Relaxed structures from a DFT study of gaseous ScMe2; name: dimethylscandium

They can include metastable forms and fragments. An ion may have rearranged or come apart. Learned potentials proposed many of the starting structures.

The neutral form of ScMe2 (2 C, 6 H and 1 Sc atoms, doublet), relaxed in ωB97X-D3(BJ):
9
pbc="F F F"
Sc 0.05 -0.934 -0.639
C 1.394 0.738 -0.993
H 1.284 1.137 -2.012
H 1.211 1.567 -0.299
H 2.446 0.442 -0.875
C -1.393 -0.759 0.978
H -1.307 0.198 1.507
H -1.26 -1.555 1.725
H -2.425 -0.833 0.608

The cation of ScMe2 (2 C, 6 H and 1 Sc atoms, charge +1, singlet), relaxed in ωB97X-D3(BJ):
9
pbc="F F F"
Sc -0.997 -0.749 -0.213
C -1.052 1.27 0.295
H -2.048 1.603 0.611
H -0.344 1.458 1.112
H -0.737 1.884 -0.558
C 1.011 -1.295 -0.307
H 1.354 -1.64 0.678
H 1.19 -2.101 -1.029
H 1.623 -0.43 -0.587

The anion of ScMe2 (2 C, 6 H and 1 Sc atoms, charge -1, singlet), relaxed in ωB97X-D3(BJ):
9
pbc="F F F"
Sc 0.024 -0.934 -0.639
C 1.444 0.738 -1.014
H 1.316 1.101 -2.046
H 1.347 1.604 -0.344
H 2.478 0.366 -0.927
C -1.444 -0.725 1.023
H -1.396 0.217 1.586
H -1.303 -1.549 1.741
H -2.466 -0.819 0.62
